Relaxed point defects in Th2YSCuO5 (P4/nmm)

Each is one defect in a periodic cell, named by the atoms that it adds and removes. Nearby atoms may have rearranged, and its site needn't be the most stable one. Unless it was free, the lattice is the bulk crystal's, which may come from another functional.

O in place of one Y atom (Cu10O51S10Th20Y9, charge -2, atomic moments summing to 0.9 μB), loosely relaxed in r2SCAN:
100
Lattice="-3.9208 -7.8416 0 -7.8416 3.9208 0 0 -3.9208 -19.4059" pbc="T T T"
Th -10.809 -6.867 -18
Th -6.899 -6.855 -17.982
Th -2.964 -6.87 -17.993
Th -6.877 -2.948 -17.989
Th -2.958 -2.94 -17.967
O -2.986 -8.831 -16.687
O -8.871 -6.862 -16.666
O -6.892 -0.987 -16.685
O -6.886 -8.806 -16.612
O -4.925 -6.844 -16.61
O -6.882 -4.906 -16.607
O -2.964 -4.913 -16.612
O -8.847 -2.965 -16.616
O -4.919 -2.942 -16.609
O -1.016 -2.949 -16.603
Th -4.904 -8.766 -15.189
Th -0.963 -4.985 -15.192
Th -4.935 -4.882 -15.157
Th -8.886 -4.941 -15.129
Th -4.946 -0.948 -15.13
O -3.003 -8.608 -13.978
O -8.635 -6.863 -13.955
O -1.035 -2.968 -13.953
O -6.89 -1.187 -13.981
O -4.987 -6.815 -13.783
O -2.954 -4.927 -13.763
O -6.869 -4.838 -13.774
O -8.859 -2.958 -13.759
O -4.897 -2.957 -13.798
O -6.837 -8.866 -13.738
Y -6.935 -6.853 -12.691
Y -2.985 -6.91 -12.69
Y -6.897 -2.886 -12.69
Y -3.016 -2.961 -12.624
O -0.771 -2.856 -12.538
S -4.81 -1.038 -11.065
S -8.697 -4.883 -11.047
S -4.83 -4.869 -11.036
S -4.802 -8.627 -10.904
S -8.785 -1.142 -10.942
Cu -0.774 -2.932 -9.905
Cu -8.772 -6.888 -9.793
Cu -10.629 -4.939 -9.706
Cu -6.773 -4.862 -9.664
Cu -6.771 -1.007 -9.744
Cu -2.867 -0.94 -9.747
Cu -4.878 -6.718 -9.559
Cu -2.864 -4.887 -9.635
Cu -8.722 -3.037 -9.582
Cu -4.774 -2.925 -9.643
S -2.833 -2.935 -8.26
S -6.79 0.951 -8.296
S -2.891 -6.885 -8.236
S -6.868 -6.841 -8.242
S -6.749 -2.928 -8.223
Y -8.812 -4.915 -6.739
Y -4.897 -4.888 -6.729
Y -8.815 -0.974 -6.745
Y -4.897 -0.979 -6.742
Y -0.975 -0.985 -6.747
O -4.892 -6.863 -5.622
O -10.772 -4.909 -5.626
O -6.851 -4.903 -5.609
O -2.929 -4.9 -5.62
O -8.809 -2.943 -5.624
O -4.887 -2.936 -5.608
O -0.967 -2.941 -5.618
O -6.853 -0.978 -5.617
O -2.929 -0.981 -5.621
O -4.892 0.977 -5.612
Th -6.857 -6.866 -4.223
Th -10.779 -2.943 -4.231
Th -6.859 -2.94 -4.223
Th -2.938 -2.94 -4.222
Th -6.859 0.979 -4.222
O -4.905 -6.864 -2.824
O -10.786 -4.902 -2.835
O -6.867 -4.903 -2.821
O -2.947 -4.904 -2.835
O -8.825 -2.942 -2.832
O -4.905 -2.94 -2.817
O -6.866 -0.982 -2.823
O -2.947 -0.981 -2.822
O -8.825 0.978 -2.823
O -4.903 0.977 -2.817
Th -8.833 -4.902 -1.401
Th -4.916 -4.899 -1.404
Th -8.835 -0.984 -1.406
Th -4.911 -0.983 -1.396
Th -0.989 -0.986 -1.403
O -2.961 -4.899 -0.051
O -4.928 -6.864 -0.021
O -6.88 -4.902 -0.014
O -8.84 -2.941 -0.039
O -4.923 -2.941 -0.014
O -6.88 -0.98 -0.02
O -2.956 -0.983 -0.017
O -8.843 0.977 -0.017
O -4.916 0.976 -0.011
O -6.879 2.931 -0.049

O in place of one Cu atom (Cu9O51S10Th20Y10, charge -1), loosely relaxed in r2SCAN:
100
Lattice="-3.9208 -7.8416 0 -7.8416 3.9208 0 0 -3.9208 -19.4059" pbc="T T T"
O -2.937 -8.816 -19.404
O -8.817 -6.855 -19.398
O -4.899 -6.856 -19.402
O -6.857 -4.896 -19.404
O -8.818 -2.936 -19.4
O -4.898 -2.935 -19.403
Th -10.778 -6.859 -17.992
Th -6.859 -6.856 -17.985
Th -2.94 -6.856 -17.988
Th -6.86 -2.935 -17.99
Th -2.94 -2.934 -17.997
O -6.86 -8.817 -16.615
O -2.932 -8.819 -16.589
O -8.819 -6.854 -16.569
O -4.902 -6.851 -16.583
O -6.867 -4.897 -16.584
O -2.951 -4.894 -16.609
O -8.824 -2.944 -16.591
O -4.901 -2.937 -16.582
O -0.98 -2.932 -16.604
O -6.861 -0.976 -16.625
Th -4.886 -8.816 -15.164
Th -0.989 -4.894 -15.199
Th -4.901 -0.977 -15.176
Th -8.824 -4.904 -15.133
Th -4.92 -4.891 -15.149
O -6.893 -0.976 -13.861
O -6.842 -8.813 -13.841
O -4.894 -6.858 -13.772
O -10.775 -4.898 -13.762
O -6.874 -4.896 -13.767
O -2.957 -4.901 -13.821
O -8.826 -2.917 -13.796
O -4.927 -2.91 -13.756
O -0.973 -2.936 -13.798
O -8.826 -6.893 -13.719
Y -2.936 -2.952 -12.677
Y -10.801 -6.923 -12.626
Y -6.838 -6.873 -12.636
Y -2.916 -6.853 -12.639
Y -6.897 -2.866 -12.619
O -6.065 -0.883 -11.274
S -9.036 -0.896 -11.158
S -4.985 -8.77 -11.079
S -4.946 -4.893 -11.107
S -8.851 -4.79 -11.094
S -4.391 -1.091 -11.012
Cu -10.747 -4.949 -9.758
Cu -4.807 -6.833 -9.707
Cu -6.929 -4.886 -9.724
Cu -2.922 -4.905 -9.628
Cu -8.828 -3.016 -9.556
Cu -4.735 -3.042 -9.64
Cu -1.049 -2.775 -9.639
Cu -7.334 -0.856 -9.55
Cu -2.81 -0.8 -9.355
S -6.753 -2.787 -8.411
S -2.938 -6.82 -8.262
S -6.92 1.062 -8.3
S -6.775 -6.685 -8.238
S -2.909 -2.935 -8.203
Y -8.811 -4.915 -6.769
Y -4.904 -0.973 -6.766
Y -4.889 -4.924 -6.747
Y -0.947 -0.981 -6.742
Y -8.815 -0.939 -6.75
O -4.877 -6.857 -5.589
O -10.754 -4.891 -5.613
O -6.857 -4.883 -5.624
O -2.931 -4.889 -5.598
O -8.803 -2.932 -5.648
O -4.903 -2.923 -5.625
O -0.974 -2.92 -5.582
O -6.852 -0.96 -5.622
O -2.938 -0.963 -5.627
O -4.895 0.988 -5.626
Th -6.852 -6.853 -4.233
Th -10.764 -2.929 -4.229
Th -6.857 -2.931 -4.242
Th -2.939 -2.927 -4.229
Th -6.85 0.989 -4.223
O -4.892 -6.854 -2.806
O -10.774 -4.893 -2.813
O -6.856 -4.891 -2.819
O -2.933 -4.889 -2.804
O -8.812 -2.933 -2.814
O -4.898 -2.931 -2.811
O -6.854 -0.971 -2.812
O -2.937 -0.97 -2.816
O -8.816 0.989 -2.798
O -4.892 0.988 -2.812
Th -8.816 -4.896 -1.408
Th -4.898 -4.897 -1.412
Th -8.815 -0.973 -1.407
Th -4.896 -0.971 -1.407
Th -0.975 -0.97 -1.407
O -4.896 -6.852 0.001
O -6.858 -4.892 -0.009
O -2.937 -0.978 -0.007
O -6.857 2.946 -0.011

O in place of one Cu atom (Cu9O51S10Th20Y10, charge -3), loosely relaxed in r2SCAN:
100
Lattice="-3.9208 -7.8416 0 -7.8416 3.9208 0 0 -3.9208 -19.4059" pbc="T T T"
O -4.887 -10.777 -19.394
O -4.888 -2.936 -19.399
O -6.847 -0.983 -19.386
Th -10.767 -6.873 -17.986
Th -6.848 -6.877 -17.992
Th -2.925 -6.878 -17.988
Th -2.928 -2.955 -17.991
Th -6.852 -2.949 -17.984
O -6.85 -8.849 -16.622
O -2.925 -8.85 -16.615
O -8.809 -6.898 -16.625
O -4.887 -6.895 -16.626
O -6.851 -4.926 -16.618
O -2.924 -4.921 -16.615
O -8.81 -2.964 -16.621
O -4.89 -2.965 -16.613
O -0.968 -2.971 -16.59
O -6.855 -1 -16.587
Th -4.89 -8.865 -15.159
Th -8.803 -4.945 -15.17
Th -4.894 -4.937 -15.168
Th -4.887 -1.022 -15.155
Th -0.977 -4.941 -15.134
O -6.832 -8.893 -13.853
O -8.812 -3.004 -13.863
O -8.763 -6.92 -13.849
O -4.918 -6.888 -13.849
O -10.769 -4.941 -13.833
O -6.843 -4.932 -13.818
O -2.96 -4.948 -13.832
O -4.897 -2.987 -13.821
O -0.984 -2.993 -13.763
O -6.857 -1.052 -13.773
Y -2.968 -6.938 -12.658
Y -10.741 -6.915 -12.632
Y -6.84 -6.944 -12.622
Y -6.882 -3.011 -12.637
Y -2.962 -2.979 -12.618
S -8.612 -4.99 -11.233
S -9.177 -1.482 -11.159
S -4.595 -1.083 -11.185
S -4.907 -8.491 -11.137
S -4.938 -4.797 -11.094
O -7.263 0.602 -10.624
Cu -5.14 -2.805 -9.828
Cu -7.225 -1.196 -9.807
Cu -9.898 -5.895 -9.719
Cu -2.972 -4.667 -9.71
Cu -1.048 -2.629 -9.712
Cu -4.816 -6.686 -9.641
Cu -6.913 -4.9 -9.576
Cu -9.06 -3.326 -9.616
Cu -2.888 -0.766 -9.648
S -2.796 -2.87 -8.294
S -6.848 -2.819 -8.296
S -6.782 -6.788 -8.201
S -2.979 -6.748 -8.192
S -6.787 1.154 -7.869
Y -8.848 -4.884 -6.765
Y -4.873 -4.891 -6.773
Y -8.817 -0.895 -6.781
Y -4.897 -0.875 -6.777
Y -0.908 -0.914 -6.768
O -4.879 -2.881 -5.653
O -4.868 -6.798 -5.566
O -6.834 -4.848 -5.618
O -2.923 -4.832 -5.59
O -8.801 -2.873 -5.626
O -0.97 -2.885 -5.562
O -6.84 -0.937 -5.585
O -2.915 -0.927 -5.625
O -10.759 -4.816 -5.494
O -4.85 1.025 -5.524
Th -6.844 -2.9 -4.272
Th -2.93 -2.882 -4.257
Th -6.833 -6.823 -4.234
Th -10.749 -2.884 -4.222
Th -6.844 1.021 -4.225
O -4.875 -6.831 -2.785
O -10.763 -4.869 -2.761
O -6.842 -4.869 -2.81
O -2.923 -4.853 -2.796
O -8.796 -2.913 -2.809
O -4.89 -2.911 -2.821
O -6.847 -0.948 -2.799
O -2.923 -0.946 -2.806
O -8.805 1.011 -2.79
O -4.883 1.006 -2.778
Th -8.807 -4.889 -1.406
Th -4.882 -4.886 -1.409
Th -8.807 -0.964 -1.408
Th -4.886 -0.959 -1.412
Th -0.962 -0.961 -1.404
O -6.844 -4.901 -0.009
O -2.926 -4.903 -0.002
O -8.806 -2.937 -0.007
O -4.888 -2.934 -0.015
O -6.846 -0.98 -0.004
O -2.927 -0.985 -0.004
O -8.806 0.985 -0.002

O in place of one Cu atom (Cu9O51S10Th20Y10, charge -2, atomic moments summing to 0.9 μB), loosely relaxed in r2SCAN:
100
Lattice="-3.9208 -7.8416 0 -7.8416 3.9208 0 0 -3.9208 -19.4059" pbc="T T T"
O -4.886 -10.769 -19.399
O -8.805 -2.931 -19.404
O -6.845 -0.977 -19.39
Th -10.769 -6.871 -17.984
Th -6.849 -6.869 -17.993
Th -2.926 -6.867 -17.991
Th -2.926 -2.952 -17.988
Th -6.846 -2.946 -17.985
O -6.849 -8.841 -16.617
O -2.924 -8.842 -16.612
O -8.809 -6.891 -16.611
O -4.887 -6.891 -16.617
O -6.849 -4.921 -16.613
O -2.925 -4.92 -16.608
O -8.809 -2.961 -16.611
O -4.887 -2.962 -16.609
O -0.967 -2.965 -16.589
O -6.852 -0.997 -16.585
Th -4.89 -8.859 -15.169
Th -8.799 -4.938 -15.174
Th -4.891 -4.936 -15.174
Th -0.977 -4.936 -15.151
Th -4.884 -1.018 -15.167
O -6.836 -8.886 -13.842
O -8.77 -6.916 -13.826
O -4.911 -6.894 -13.833
O -10.764 -4.933 -13.831
O -6.84 -4.941 -13.813
O -2.953 -4.947 -13.82
O -8.807 -2.992 -13.838
O -4.891 -2.987 -13.814
O -0.984 -2.989 -13.767
O -6.854 -1.046 -13.774
Y -10.753 -6.908 -12.685
Y -2.957 -6.922 -12.668
Y -6.851 -3.013 -12.669
Y -6.831 -6.954 -12.63
Y -2.957 -2.972 -12.626
S -8.616 -4.961 -11.232
S -4.602 -1.132 -11.159
S -4.9 -8.571 -11.149
S -4.96 -4.871 -11.096
S -9.196 -1.398 -11.092
O -7.164 0.555 -10.616
Cu -7.18 -1.283 -9.961
Cu -9.883 -5.945 -9.771
Cu -5.101 -2.903 -9.828
Cu -3.105 -4.738 -9.653
Cu -9.176 -3.35 -9.69
Cu -4.877 -6.793 -9.625
Cu -6.958 -4.921 -9.582
Cu -2.898 -0.815 -9.611
Cu -0.771 -2.46 -9.54
S -2.745 -2.89 -8.338
S -6.835 -2.817 -8.315
S -6.802 -6.789 -8.21
S -2.979 -6.77 -8.196
S -6.855 1.218 -7.908
Y -4.884 -4.883 -6.759
Y -8.825 -0.891 -6.763
Y -4.887 -0.894 -6.769
Y -4.848 -8.735 -6.736
Y -8.849 -4.85 -6.742
O -4.881 -2.877 -5.655
O -4.876 -6.784 -5.563
O -6.847 -4.839 -5.62
O -2.926 -4.828 -5.599
O -8.802 -2.863 -5.622
O -0.972 -2.88 -5.562
O -6.838 -0.927 -5.602
O -2.935 -0.922 -5.617
O -4.877 1.034 -5.566
O -10.76 -4.809 -5.492
Th -6.844 -2.894 -4.257
Th -6.844 -6.81 -4.231
Th -10.755 -2.873 -4.209
Th -2.931 -2.883 -4.241
Th -6.849 1.027 -4.211
O -4.882 -6.826 -2.789
O -10.764 -4.86 -2.764
O -6.845 -4.863 -2.815
O -2.924 -4.849 -2.797
O -8.797 -2.905 -2.81
O -4.891 -2.904 -2.825
O -6.846 -0.945 -2.807
O -2.925 -0.938 -2.81
O -8.808 1.017 -2.792
O -4.882 1.012 -2.794
Th -8.805 -4.881 -1.408
Th -4.887 -4.877 -1.415
Th -8.804 -0.955 -1.41
Th -4.887 -0.958 -1.412
Th -0.964 -0.958 -1.404
O -6.844 -4.897 -0.007
O -2.927 -4.898 -0.002
O -8.808 -2.93 -0.005
O -4.888 -2.931 -0.012
O -6.846 -0.975 -0.006
O -2.927 -0.977 -0.006
O -4.884 0.99 -0.001

O in place of one Th atom (Cu10O51S10Th19Y10, charge -2), loosely relaxed in r2SCAN:
100
Lattice="-3.9208 -7.8416 0 -7.8416 3.9208 0 0 -3.9208 -19.4059" pbc="T T T"
O -4.906 -10.797 -19.386
O -6.869 -8.85 -19.388
O -2.96 -8.833 -19.39
O -8.833 -6.879 -19.389
O -4.923 -6.886 -19.392
O -2.954 -4.919 -19.39
O -6.876 -4.906 -19.343
O -8.825 -2.965 -19.345
O -4.926 -2.959 -19.332
O -6.881 -1.012 -19.331
Th -10.787 -6.879 -18.026
Th -6.875 -6.875 -18.026
Th -2.951 -6.873 -18.027
Th -6.871 -2.956 -17.991
Th -2.951 -2.96 -18.022
O -6.865 -8.834 -16.573
O -2.945 -8.834 -16.574
O -8.828 -6.871 -16.57
O -4.907 -6.872 -16.575
O -2.943 -4.914 -16.57
O -0.984 -2.949 -16.572
O -6.865 -4.92 -16.55
O -8.836 -2.951 -16.55
O -4.9 -2.95 -16.546
O -6.866 -0.985 -16.543
Th -4.903 -8.829 -15.195
Th -8.822 -4.91 -15.186
Th -4.901 -4.908 -15.186
Th -0.982 -4.908 -15.183
Th -4.902 -0.988 -15.184
O -6.855 -8.823 -13.768
O -8.82 -6.864 -13.761
O -4.895 -6.863 -13.77
O -10.778 -4.906 -13.767
O -6.854 -4.906 -13.764
O -2.935 -4.904 -13.758
O -8.819 -2.941 -13.762
O -4.896 -2.939 -13.762
O -0.978 -2.941 -13.769
O -6.857 -0.983 -13.751
Y -10.787 -6.87 -12.659
Y -6.86 -6.869 -12.665
Y -2.94 -6.872 -12.666
Y -6.861 -2.953 -12.66
Y -2.942 -2.942 -12.663
S -4.851 -8.782 -11.124
S -8.748 -4.852 -11.123
S -4.875 -4.836 -11.115
S -8.77 -0.931 -11.089
S -4.845 -0.943 -11.094
Cu -4.891 -6.809 -9.776
Cu -10.716 -4.858 -9.757
Cu -2.929 -4.818 -9.752
Cu -8.727 -6.815 -9.705
Cu -6.827 -4.841 -9.686
Cu -8.75 -2.922 -9.737
Cu -4.867 -2.891 -9.692
Cu -0.915 -2.89 -9.696
Cu -2.878 -0.957 -9.728
Cu -6.807 -0.926 -9.673
S -6.767 -6.83 -8.351
S -2.921 -6.799 -8.414
S -6.765 1.077 -8.386
S -6.825 -2.883 -8.314
S -2.88 -2.904 -8.33
Y -9.029 -1.198 -6.879
Y -4.762 -0.967 -6.755
Y -0.894 -0.919 -6.757
Y -4.995 -4.869 -6.676
Y -8.907 -5.029 -6.641
O -6.995 -0.864 -5.827
O -8.668 0.793 -5.788
O -4.949 -6.828 -5.65
O -2.992 -4.891 -5.668
O -10.824 -4.785 -5.723
O -4.729 0.875 -5.742
O -6.896 -4.867 -5.589
O -8.835 -2.941 -5.638
O -4.955 -2.856 -5.621
O -2.797 -1.107 -5.642
O -7.4 0.379 -5.143
Th -6.93 -6.879 -4.195
Th -10.831 -3.036 -4.194
Th -2.915 -2.989 -4.154
Th -6.889 -2.911 -4.16
O -2.969 -1.017 -2.853
O -4.989 -6.872 -2.812
O -2.978 -4.988 -2.824
O -6.862 -4.839 -2.815
O -8.845 -2.964 -2.85
O -4.846 -2.99 -2.827
O -10.824 -4.765 -2.665
O -6.855 -1.173 -2.677
O -9.009 0.937 -2.69
O -4.744 0.98 -2.66
Th -8.878 -4.941 -1.444
Th -4.916 -4.928 -1.42
Th -8.811 -0.988 -1.445
Th -4.929 -0.963 -1.443
Th -0.977 -1.034 -1.445

O in place of one Th atom (Cu10O51S10Th19Y10, charge -4), loosely relaxed in r2SCAN:
100
Lattice="-3.9208 -7.8416 0 -7.8416 3.9208 0 0 -3.9208 -19.4059" pbc="T T T"
O -6.844 -8.798 -19.394
O -4.971 -6.823 -19.394
O -6.853 -4.842 -19.366
O -8.914 -2.953 -19.281
O -4.729 -2.954 -19.326
Th -6.943 -6.853 -17.979
Th -2.973 -6.942 -17.97
Th -2.841 -2.966 -17.973
Th -6.847 -2.919 -17.932
O -6.86 -8.836 -16.604
O -4.989 -6.852 -16.557
O -2.95 -4.98 -16.573
O -6.847 -4.838 -16.568
O -8.812 -2.957 -16.558
O -4.834 -2.974 -16.551
O -2.966 -8.658 -16.398
O -8.65 -6.847 -16.406
O -1.129 -2.971 -16.395
O -6.835 -1.158 -16.422
Th -4.889 -8.864 -15.208
Th -8.86 -4.923 -15.202
Th -4.89 -4.909 -15.207
Th -0.943 -4.898 -15.212
Th -4.91 -0.962 -15.22
O -6.86 -8.828 -13.742
O -8.83 -6.868 -13.677
O -4.889 -6.862 -13.741
O -10.783 -4.92 -13.67
O -6.851 -4.917 -13.748
O -2.942 -4.903 -13.746
O -4.903 -2.953 -13.743
O -8.819 -2.948 -13.726
O -0.967 -2.949 -13.669
O -6.855 -0.98 -13.685
Y -6.856 -6.873 -12.694
Y -2.935 -6.869 -12.687
Y -6.855 -2.954 -12.694
Y -2.94 -2.948 -12.695
Y -10.779 -6.875 -12.635
S -4.899 -4.882 -11.053
S -4.911 -8.784 -11.033
S -8.813 -4.876 -11.034
S -8.835 -0.97 -11.038
S -4.893 -0.976 -11.043
Cu -8.822 -6.85 -9.7
Cu -4.914 -6.834 -9.669
Cu -10.781 -4.875 -9.672
Cu -6.854 -4.873 -9.682
Cu -2.948 -4.862 -9.664
Cu -8.814 -2.921 -9.673
Cu -4.904 -2.931 -9.685
Cu -0.991 -2.92 -9.707
Cu -6.862 -0.963 -9.693
Cu -2.944 -0.946 -9.669
S -6.882 -6.817 -8.282
S -2.944 -6.825 -8.3
S -6.848 -2.908 -8.283
S -2.939 -2.896 -8.284
S -6.871 0.993 -8.302
Y -8.822 -4.842 -6.728
Y -4.921 -4.831 -6.732
Y -8.818 -0.903 -6.722
Y -4.916 -0.915 -6.708
Y -0.991 -0.931 -6.731
O -4.917 -6.802 -5.683
O -10.787 -4.854 -5.705
O -2.951 -4.824 -5.681
O -8.814 -2.873 -5.671
O -6.868 -4.84 -5.629
O -4.916 -2.878 -5.635
O -0.984 -2.879 -5.626
O -6.866 -0.912 -5.619
O -2.952 -0.929 -5.637
O -4.911 1.041 -5.635
Th -6.864 -6.81 -4.209
Th -10.786 -2.876 -4.242
Th -6.864 -2.867 -4.179
Th -2.96 -2.897 -4.19
Th -6.867 1.059 -4.162
O -10.783 -4.771 -2.989
O -4.92 -6.824 -2.903
O -2.952 -4.865 -2.889
O -8.813 -2.882 -2.886
O -6.863 -4.848 -2.841
O -4.907 -2.882 -2.826
O -6.858 -0.912 -2.809
O -2.962 -0.93 -2.833
O -8.859 1.026 -2.842
O -4.879 1.026 -2.844
Th -8.759 -4.835 -1.388
Th -1.035 -0.944 -1.39
Th -4.883 -4.903 -1.341
Th -8.859 -0.949 -1.311
Th -4.917 -0.93 -1.318
O -6.838 1.744 -0.89
O -5.067 -6.878 -0.172
O -8.661 -2.91 -0.159
O -2.979 -4.756 -0.147
O -2.955 -1.049 -0.017
O -6.852 2.987 -0.037

S in place of one Y atom (Cu10O50S11Th20Y9, charge -1), loosely relaxed in r2SCAN:
100
Lattice="-3.9208 -7.8416 0 -7.8416 3.9208 0 0 -3.9208 -19.4059" pbc="T T T"
O -4.919 -10.776 -19.394
O -2.954 -8.814 -19.398
O -4.91 -2.937 -19.403
Th -10.8 -6.858 -17.978
Th -2.947 -6.854 -17.994
Th -6.887 -6.846 -18.008
Th -6.864 -2.928 -17.99
Th -2.958 -2.935 -17.984
O -6.885 -8.796 -16.594
O -2.961 -8.792 -16.554
O -8.845 -6.849 -16.645
O -4.923 -6.845 -16.603
O -6.866 -4.897 -16.58
O -2.944 -4.91 -16.586
O -8.817 -2.947 -16.589
O -4.905 -2.93 -16.571
O -6.883 -0.969 -16.641
O -1.021 -2.925 -16.548
Th -4.968 -8.759 -15.249
Th -0.967 -4.966 -15.171
Th -8.779 -4.947 -15.165
Th -4.88 -4.858 -15.131
Th -4.947 -0.961 -15.102
O -8.517 -6.858 -13.92
O -6.923 -1.297 -13.926
O -6.793 -8.888 -13.776
O -4.845 -6.853 -13.795
O -6.81 -4.852 -13.769
O -8.965 -3.034 -13.778
O -2.894 -4.841 -13.743
O -4.847 -2.949 -13.726
O -10.866 -4.982 -13.626
O -0.905 -2.89 -13.641
S -11.024 -6.631 -13.465
Y -6.821 -6.87 -12.628
Y -6.893 -2.966 -12.609
Y -2.947 -6.797 -12.546
Y -2.97 -2.908 -12.539
S -8.731 -4.891 -11.073
S -4.873 -4.915 -11.063
S -4.844 -1.055 -11.092
S -8.879 -1.046 -11.069
S -4.941 -8.737 -11.027
Cu -8.827 -6.908 -9.789
Cu -10.733 -4.954 -9.792
Cu -0.939 -2.93 -9.79
Cu -6.867 -0.981 -9.79
Cu -6.845 -4.884 -9.657
Cu -2.934 -4.937 -9.651
Cu -8.82 -2.969 -9.701
Cu -4.857 -2.95 -9.677
Cu -2.942 -0.975 -9.667
Cu -4.918 -6.84 -9.634
S -2.941 -6.905 -8.273
S -6.89 -6.843 -8.265
S -2.897 -2.969 -8.28
S -6.82 -2.92 -8.289
S -6.851 0.956 -8.339
Y -8.83 -4.906 -6.779
Y -4.909 -4.895 -6.767
Y -8.831 -0.973 -6.779
Y -4.917 -0.976 -6.778
Y -0.984 -0.977 -6.778
O -4.907 -6.86 -5.629
O -10.789 -4.904 -5.633
O -6.869 -4.898 -5.627
O -2.945 -4.898 -5.626
O -8.827 -2.94 -5.643
O -4.906 -2.935 -5.63
O -0.983 -2.938 -5.634
O -6.87 -0.976 -5.631
O -2.947 -0.978 -5.635
O -4.912 0.982 -5.631
Th -10.788 -2.938 -4.25
Th -6.87 -6.859 -4.247
Th -6.872 -2.937 -4.248
Th -2.948 -2.935 -4.248
Th -6.871 0.982 -4.247
O -4.909 -6.857 -2.817
O -10.792 -4.897 -2.827
O -6.87 -4.897 -2.822
O -2.952 -4.897 -2.818
O -8.832 -2.936 -2.83
O -4.91 -2.937 -2.822
O -6.872 -0.977 -2.821
O -2.95 -0.975 -2.822
O -8.832 0.987 -2.82
O -4.91 0.984 -2.82
Th -8.832 -4.894 -1.418
Th -4.915 -4.896 -1.411
Th -8.836 -0.974 -1.418
Th -4.91 -0.977 -1.417
Th -0.99 -0.972 -1.412
O -6.876 -4.895 -0.002
O -8.842 -2.93 -0.022
O -4.911 -2.933 -0.007
O -6.874 -0.971 -0.007
O -2.953 -0.974 0
O -8.833 0.988 -0.001
O -6.872 2.949 -0.019

S in place of one Y atom (Cu10O50S11Th20Y9, charge -3), loosely relaxed in r2SCAN:
100
Lattice="-3.9208 -7.8416 0 -7.8416 3.9208 0 0 -3.9208 -19.4059" pbc="T T T"
O -4.911 -6.855 -19.401
O -8.825 -2.937 -19.395
Th -10.777 -6.86 -17.983
Th -2.948 -6.854 -17.95
Th -6.884 -6.848 -17.938
Th -2.935 -2.952 -17.944
Th -6.859 -2.939 -17.949
O -2.943 -8.84 -16.768
O -6.85 -0.956 -16.75
O -6.865 -8.828 -16.597
O -8.806 -6.852 -16.583
O -4.93 -6.851 -16.585
O -6.865 -4.883 -16.577
O -2.944 -4.908 -16.573
O -0.982 -2.951 -16.63
O -8.825 -2.93 -16.563
O -4.889 -2.946 -16.582
Th -4.897 -8.832 -15.129
Th -4.899 -4.903 -15.09
Th -0.93 -4.9 -15.088
Th -8.892 -4.835 -15.111
Th -4.929 -1.013 -15.144
O -3.015 -7.938 -14.387
O -6.83 -1.816 -14.325
O -1.126 -2.928 -13.866
O -6.881 -8.781 -13.731
O -8.752 -6.857 -13.73
O -5.058 -6.769 -13.669
O -6.895 -4.904 -13.734
O -2.918 -4.926 -13.726
O -4.745 -3.021 -13.698
S -10.52 -6.837 -13.635
O -8.827 -2.97 -13.516
Y -6.875 -6.86 -12.551
Y -2.976 -6.797 -12.618
Y -6.835 -3.027 -12.612
Y -2.872 -2.926 -12.618
S -4.902 -8.758 -11.059
S -8.753 -4.915 -10.973
S -4.903 -4.906 -10.975
S -8.854 -0.972 -11.012
S -4.879 -1.048 -11.041
Cu -0.918 -2.896 -9.778
Cu -8.858 -6.918 -9.743
Cu -4.934 -6.869 -9.653
Cu -10.769 -4.922 -9.735
Cu -8.814 -2.932 -9.719
Cu -4.853 -2.945 -9.652
Cu -6.859 -0.969 -9.738
Cu -2.925 -0.991 -9.71
Cu -6.851 -4.879 -9.589
Cu -2.916 -4.919 -9.636
S -6.863 0.978 -8.267
S -6.882 -6.878 -8.23
S -2.952 -6.891 -8.246
S -6.841 -2.906 -8.233
S -2.903 -2.938 -8.242
Y -8.83 -4.903 -6.765
Y -4.907 -4.9 -6.754
Y -8.821 -0.973 -6.765
Y -4.907 -0.981 -6.761
Y -0.984 -0.979 -6.762
O -4.907 -6.86 -5.619
O -10.785 -4.902 -5.625
O -6.867 -4.9 -5.619
O -2.942 -4.898 -5.63
O -8.824 -2.939 -5.625
O -4.903 -2.939 -5.614
O -0.981 -2.94 -5.615
O -6.864 -0.977 -5.614
O -2.945 -0.981 -5.614
O -4.907 0.982 -5.617
Th -6.865 -6.861 -4.225
Th -10.787 -2.938 -4.232
Th -6.865 -2.939 -4.225
Th -2.946 -2.942 -4.224
Th -6.864 0.984 -4.225
O -4.907 -6.861 -2.824
O -10.785 -4.898 -2.843
O -6.868 -4.899 -2.826
O -2.944 -4.9 -2.846
O -8.826 -2.938 -2.823
O -4.908 -2.935 -2.815
O -6.863 -0.978 -2.819
O -2.949 -0.98 -2.82
O -8.826 0.982 -2.815
O -4.903 0.98 -2.815
Th -8.823 -4.903 -1.384
Th -4.907 -4.894 -1.39
Th -8.829 -0.975 -1.386
Th -4.905 -0.98 -1.374
Th -0.984 -0.98 -1.39
O -2.949 -4.882 -0.08
O -6.864 2.927 -0.076
O -4.91 -6.86 -0.026
O -6.864 -4.901 -0.004
O -8.819 -2.937 -0.019
O -6.868 -0.977 -0.007
O -2.943 -0.978 -0.008
O -4.901 0.976 0
